Relaxed structures: R-3 ZnSnF6(11-20) on Fm-3m CaO(100)

2 cells of ZnSnF6(11-20) on 7 of CaO(100), with [2-201] along [01-3]; the film is strained by +2.2% and −2.6% in the plane and +0.9% along its normal. The learned potential PET-MAD placed the film on the substrate, for up to three pairs of terminations. DFT then relaxed up to 6 Å on each side of the interface, with the rest of the substrate held and the rest of the film rigid, and the same atoms of each slab alone.

The interface (56 Ca, 96 F, 56 O, 16 Sn and 16 Zn atoms), relaxed in r2SCAN+rVV10:
240
Lattice="3.3892 6.7783 0 -10.1675 3.3892 0 0 0 53.76" pbc="T T F"
Ca -1.694 1.692 6.838
Ca -8.472 5.081 6.838
Ca -5.083 5.081 6.838
Ca -1.694 5.081 6.838
Ca 1.696 5.081 6.838
Ca -5.083 8.47 6.838
Ca -1.694 8.47 6.838
O -6.779 3.386 6.869
O -3.39 3.386 6.869
O -0.001 3.386 6.869
O -6.779 6.775 6.869
O -3.39 6.775 6.869
O -0.001 6.775 6.869
O 3.389 6.775 6.869
O -5.085 1.694 9.214
O -1.695 1.694 9.214
Ca -6.778 3.388 9.204
Ca -3.389 3.388 9.204
Ca 0.001 3.388 9.204
O -8.474 5.084 9.214
O -5.085 5.084 9.214
O -1.695 5.084 9.214
O 1.694 5.084 9.214
Ca -6.778 6.777 9.204
Ca -3.389 6.777 9.204
Ca 0.001 6.777 9.204
Ca 3.39 6.777 9.204
O -5.085 8.473 9.214
O 0 0 11.595
Ca -5.084 1.695 11.595
Ca -1.695 1.695 11.595
O -6.778 3.389 11.595
O -3.389 3.389 11.595
O 0 3.389 11.595
Ca -8.473 5.084 11.595
Ca -5.084 5.084 11.595
Ca -1.695 5.084 11.595
Ca 1.695 5.084 11.595
O -6.778 6.778 11.595
O -3.389 6.778 11.595
O 0 6.778 11.595
Ca -5.084 8.473 11.595
Ca 0 0 13.992
O -5.084 1.695 13.992
O -1.695 1.695 13.992
Ca -6.778 3.389 13.992
Ca -3.389 3.389 13.992
Ca 0 3.389 13.992
O -8.473 5.084 13.992
O -5.084 5.084 13.992
O -1.695 5.084 13.992
O 1.695 5.084 13.992
Ca -6.778 6.778 13.992
Ca -3.389 6.778 13.992
Ca 0 6.778 13.992
O -5.084 8.473 13.992
O 0 0 16.389
Ca -5.084 1.695 16.389
Ca -1.695 1.695 16.389
O -6.778 3.389 16.389
O -3.389 3.389 16.389
O 0 3.389 16.389
Ca -8.473 5.084 16.389
Ca -5.084 5.084 16.389
Ca -1.695 5.084 16.389
Ca 1.695 5.084 16.389
O -6.778 6.778 16.389
O -3.389 6.778 16.389
O 0 6.778 16.389
Ca -5.084 8.473 16.389
Ca 0 0 18.785
O -5.084 1.695 18.785
O -1.695 1.695 18.785
Ca -6.778 3.389 18.785
Ca -3.389 3.389 18.785
Ca 0 3.389 18.785
O -8.473 5.084 18.785
O -5.084 5.084 18.785
O -1.695 5.084 18.785
O 1.695 5.084 18.785
Ca -6.778 6.778 18.785
Ca -3.389 6.778 18.785
Ca 0 6.778 18.785
O -5.084 8.473 18.785
Ca -1.702 1.714 21.081
O -6.776 3.417 21.143
O -0.041 0.061 21.234
Ca -5.055 1.7 21.181
O -3.348 3.39 21.217
O -0.042 3.384 21.238
Ca -8.5 5.113 21.185
Ca -5.07 5.112 21.159
Ca -1.686 5.101 21.232
Ca 1.693 5.133 21.221
O -6.78 6.809 21.169
O -3.389 6.798 21.182
O 0.05 6.822 21.207
Ca -5.087 8.502 21.165
O -5.031 1.701 23.425
Ca -6.782 3.445 23.465
O -8.486 5.147 23.466
O -1.701 5.102 23.54
O 1.729 5.135 23.534
O -5.1 5.169 23.478
Ca -6.764 6.804 23.506
O -5.082 8.51 23.466
Ca -3.385 6.864 23.566
Ca -3.523 3.526 23.694
Ca 0.109 3.501 23.695
Ca -0.081 6.764 23.776
Ca -6.675 10.125 23.762
O -1.799 1.674 24.651
F -6.265 2.901 25.597
F -9.042 3.619 25.939
F -0.298 3.502 25.986
F -3.307 3.644 25.992
F -0.028 6.595 26.081
Sn -2.025 2.215 26.534
F -4.791 7.811 26.528
Sn -7.573 2.952 26.991
Zn -0.707 5.138 27.04
F -6.779 4.872 27.323
Zn -5.736 6.425 27.576
F -0.872 1.002 27.656
F -2.254 6.214 27.839
F -7.193 7.72 27.854
F -3.432 1.8 27.995
F -1.612 3.615 27.987
F -6.155 2.23 28.126
F -8.634 3.15 28.623
F 0.513 5.4 28.638
F 1.114 2.67 28.83
F -4.192 4.556 28.836
F -4.608 7.126 28.976
Zn 0.16 0.982 29.39
Zn -4.663 2.596 29.352
Sn 1.893 4.342 29.532
Sn -3.074 6.031 29.613
F 2.738 6.018 30.115
F -2.089 7.62 30.221
F -1.186 1.983 30.407
F -6.2 3.601 30.441
F -1.68 4.905 30.397
F -6.813 6.686 30.367
F -3.647 2.82 31.052
F -8.778 4.482 31.091
F 0.861 4.13 31.187
F -4.145 5.833 31.259
F 0.323 6.9 31.364
F -4.782 8.59 31.382
Sn -2.27 1.804 32.04
Sn -7.353 3.498 32.04
Zn -0.576 5.193 32.039
Zn -5.659 6.887 32.039
F -1.448 3.468 32.742
F -6.531 5.163 32.742
F -0.845 0.745 32.907
F -5.929 2.439 32.907
F -2.016 6.24 32.927
F -7.1 7.935 32.927
F -3.369 1.608 33.675
F -8.453 3.303 33.675
F 0.541 5.4 33.694
F -4.543 7.094 33.694
F 1.137 2.684 33.863
F -3.947 4.379 33.863
Zn 0.272 0.956 34.562
Zn -4.812 2.651 34.562
Sn 1.967 4.346 34.562
Sn -3.117 6.04 34.562
F 2.789 6.01 35.264
F -2.295 7.705 35.264
F -1.169 2.004 35.449
F -6.253 3.698 35.449
F -1.692 4.981 35.429
F -6.776 6.676 35.429
F -3.696 2.858 36.217
F 0.868 4.15 36.197
F -8.78 4.552 36.217
F -4.216 5.845 36.197
F 0.289 6.921 36.386
F -4.795 8.615 36.386
Sn -2.27 1.804 37.085
Sn -7.353 3.498 37.085
Zn -0.576 5.193 37.085
Zn -5.659 6.887 37.085
F -1.448 3.468 37.787
F -6.531 5.163 37.787
F -0.845 0.745 37.952
F -5.929 2.439 37.952
F -2.016 6.24 37.972
F -7.1 7.935 37.972
F -3.369 1.608 38.72
F -8.453 3.303 38.72
F 0.541 5.4 38.74
F -4.543 7.094 38.74
F 1.137 2.684 38.908
F -3.947 4.379 38.908
Zn 0.272 0.956 39.607
Zn -4.812 2.651 39.607
Sn 1.967 4.346 39.608
Sn -3.117 6.04 39.608
F 2.789 6.01 40.309
F -2.295 7.705 40.309
F -1.201 1.992 40.439
F -6.285 3.687 40.439
F -1.716 5.016 40.55
F -6.8 6.711 40.55
F 0.829 4.19 41.222
F -4.254 5.884 41.222
F -3.721 2.856 41.304
F -8.805 4.551 41.304
F 0.219 6.923 41.495
F -4.864 8.617 41.495
Sn -2.259 1.783 42.086
Sn -7.343 3.478 42.086
Zn -0.596 5.183 42.254
Zn -5.68 6.877 42.254
F -1.413 3.4 42.822
F -6.497 5.095 42.822
F -0.814 0.69 42.885
F -5.898 2.385 42.885
F -2.074 6.122 43.191
F -7.158 7.816 43.191
F -3.178 1.607 43.846
F -8.261 3.301 43.846
F 0.624 5.308 43.821
F -4.459 7.002 43.821
F 0.938 2.588 44.377
F -4.146 4.282 44.377
Zn 0.303 0.829 44.487
Zn -4.781 2.523 44.487
Sn 1.969 4.333 44.926
Sn -3.115 6.028 44.926
F 2.854 6.177 45.368
F -2.229 7.872 45.368
F -1.718 4.911 45.576
F -6.802 6.605 45.576
F 0.951 4.476 46.517
F -4.133 6.171 46.517

The strained slab of R-3 ZnSnF6(11-20) alone (96 F, 16 Sn and 16 Zn atoms), relaxed in r2SCAN+rVV10:
128
Lattice="3.3892 6.7783 0 -10.1675 3.3892 0 0 0 34.56" pbc="T T F"
F -1.31 1.876 6.599
F -6.356 3.506 6.608
F -3.681 3.176 7.622
F -8.757 4.806 7.561
F 0.205 6.981 7.776
F -4.867 8.633 7.773
Sn -2.284 2.028 8.211
Sn -7.361 3.684 8.197
Zn -0.611 5.527 8.637
Zn -5.695 7.189 8.639
F -1.208 3.75 8.722
F -6.305 5.418 8.709
F -0.931 1.039 9.29
F -6.021 2.707 9.306
F -2.211 6.422 9.29
F -7.288 8.105 9.286
F -8.393 3.603 9.934
F -3.303 1.912 9.954
F 0.513 5.646 10.233
F -4.582 7.332 10.241
F 1.114 2.943 10.311
F -3.972 4.639 10.316
Zn 0.29 1.16 10.85
Zn -4.795 2.855 10.857
Sn 1.954 4.561 11.04
Sn -3.132 6.257 11.046
F 2.865 6.198 11.619
F -2.222 7.893 11.631
F -1.67 5.189 11.82
F -6.758 6.882 11.823
F -1.129 2.158 11.9
F -6.215 3.855 11.899
F -3.675 3.016 12.575
F -8.758 4.708 12.57
F 0.898 4.351 12.681
F -4.185 6.042 12.687
F 0.317 7.102 12.833
F -4.766 8.796 12.834
Sn -2.267 2.009 13.507
Sn -7.351 3.703 13.507
Zn -0.573 5.397 13.507
Zn -5.657 7.092 13.507
F -1.445 3.673 14.209
F -6.529 5.368 14.209
F -0.843 0.949 14.374
F -5.927 2.644 14.374
F -2.014 6.445 14.394
F -7.098 8.139 14.394
F -3.367 1.813 15.142
F -8.45 3.508 15.142
F 0.543 5.604 15.162
F -4.541 7.299 15.162
F 1.139 2.889 15.33
F -3.945 4.584 15.33
Zn 0.274 1.161 16.03
Zn -4.81 2.856 16.03
Sn 1.969 4.55 16.03
Sn -3.115 6.245 16.03
F 2.791 6.215 16.732
F -2.293 7.91 16.732
F -1.167 2.208 16.917
F -6.251 3.903 16.917
F -1.69 5.186 16.897
F -6.774 6.88 16.897
F -3.694 3.063 17.684
F 0.87 4.355 17.665
F -8.777 4.757 17.684
F -4.214 6.05 17.665
F 0.291 7.126 17.853
F -4.792 8.82 17.853
Sn -2.267 2.009 18.552
Sn -7.351 3.703 18.552
Zn -0.573 5.397 18.552
Zn -5.657 7.092 18.552
F -1.445 3.673 19.254
F -6.529 5.368 19.254
F -0.843 0.949 19.419
F -5.927 2.644 19.419
F -2.014 6.445 19.439
F -7.098 8.139 19.439
F -3.367 1.813 20.187
F -8.45 3.508 20.187
F 0.543 5.604 20.207
F -4.541 7.299 20.207
F 1.139 2.889 20.376
F -3.945 4.584 20.376
Zn 0.274 1.161 21.075
Zn -4.81 2.856 21.075
Sn 1.969 4.55 21.075
Sn -3.115 6.245 21.075
F 2.791 6.215 21.777
F -2.293 7.91 21.777
F -1.199 2.197 21.907
F -6.283 3.892 21.907
F -1.714 5.221 22.017
F -6.797 6.916 22.017
F 0.832 4.394 22.69
F -4.252 6.089 22.69
F -3.719 3.061 22.772
F -8.803 4.756 22.772
F 0.221 7.128 22.962
F -4.862 8.822 22.962
Sn -2.257 1.988 23.553
Sn -7.341 3.683 23.553
Zn -0.594 5.387 23.721
Zn -5.678 7.082 23.721
F -1.411 3.605 24.289
F -6.495 5.3 24.289
F -0.812 0.895 24.353
F -5.896 2.589 24.353
F -2.072 6.327 24.659
F -7.156 8.021 24.659
F -3.176 1.812 25.314
F -8.259 3.506 25.314
F 0.627 5.513 25.289
F -4.457 7.207 25.289
F 0.94 2.792 25.844
F -4.144 4.487 25.844
Zn 0.305 1.033 25.954
Zn -4.779 2.728 25.954
Sn 1.972 4.538 26.394
Sn -3.112 6.233 26.394
F 2.857 6.382 26.836
F -2.227 8.076 26.836
F -1.716 5.116 27.043
F -6.799 6.81 27.043
F 0.953 4.681 27.984
F -4.13 6.375 27.984
